Relaxed point defects in Sc2TaN2 (P4/nmm)

Each is one defect in a periodic cell, named by the atoms that it adds and removes. Nearby atoms may have rearranged, and its site needn't be the most stable one. Unless it was free, the lattice is the bulk crystal's, which may come from another functional.

O in place of one N atom (N35OSc36Ta18), relaxed in r2SCAN:
90
Lattice="9.7362 0 0 0 9.7362 0 0 0 12.4097" pbc="T T T"
O 0.815 0.813 1.125
N 4.044 0.813 1.125
N 7.321 0.813 1.126
Sc 5.683 2.437 1.091
Sc 2.469 2.467 1.094
Sc 8.896 2.468 1.094
N 0.814 4.042 1.125
N 4.054 4.053 1.124
N 7.311 4.053 1.124
Sc 2.438 5.681 1.091
Sc 5.682 5.681 1.092
Sc 8.927 5.681 1.091
N 0.814 7.319 1.126
N 4.054 7.309 1.124
N 7.31 7.309 1.123
Sc 2.469 8.894 1.094
Sc 5.683 8.925 1.091
Sc 8.895 8.894 1.095
Sc 0.811 0.811 3.309
Sc 4.057 0.813 3.268
Sc 7.308 0.814 3.27
Sc 0.814 4.056 3.269
Sc 4.058 4.058 3.271
Sc 7.306 4.056 3.272
Sc 0.815 7.307 3.27
Sc 4.057 7.304 3.272
Sc 7.306 7.305 3.271
N 2.431 2.429 3.366
N 5.682 2.436 3.378
N 8.934 2.43 3.365
N 2.437 5.681 3.378
N 5.682 5.681 3.382
N 8.927 5.681 3.379
N 2.431 8.932 3.365
N 5.682 8.926 3.379
N 8.933 8.932 3.365
Ta 2.432 2.428 5.461
Ta 5.679 2.445 5.457
Ta 8.935 2.436 5.464
Ta 2.444 5.68 5.458
Ta 5.685 5.682 5.456
Ta 8.917 5.681 5.455
Ta 2.437 8.935 5.463
Ta 5.681 8.917 5.455
Ta 8.929 8.926 5.465
Ta 0.809 0.81 6.928
Ta 7.31 7.311 6.95
Ta 4.074 0.814 6.954
Ta 7.296 0.816 6.955
Ta 7.309 4.049 6.951
Ta 0.816 4.071 6.954
Ta 4.053 4.055 6.953
Ta 0.817 7.294 6.955
Ta 4.051 7.307 6.952
N 0.814 0.813 9.047
N 4.059 0.813 9.031
N 7.305 0.813 9.029
N 0.814 4.058 9.031
N 4.059 4.058 9.031
N 7.305 4.058 9.031
N 0.814 7.304 9.03
N 4.06 7.304 9.031
N 7.305 7.303 9.031
Sc 2.432 2.431 9.14
Sc 5.682 2.438 9.15
Sc 8.933 2.433 9.14
Sc 2.439 5.681 9.15
Sc 5.683 5.681 9.144
Sc 8.925 5.681 9.149
Sc 2.433 8.932 9.14
Sc 5.682 8.924 9.149
Sc 8.931 8.93 9.14
Sc 0.814 0.813 11.29
Sc 4.058 0.813 11.323
Sc 7.307 0.813 11.323
N 2.428 2.427 11.294
N 5.682 2.435 11.287
N 8.936 2.428 11.294
Sc 0.814 4.057 11.323
Sc 4.062 4.06 11.318
Sc 7.303 4.061 11.319
N 2.437 5.681 11.287
N 5.682 5.681 11.286
N 8.928 5.681 11.287
Sc 0.814 7.305 11.323
Sc 4.062 7.302 11.319
Sc 7.303 7.301 11.319
N 2.429 8.935 11.294
N 5.682 8.927 11.287
N 8.935 8.934 11.294
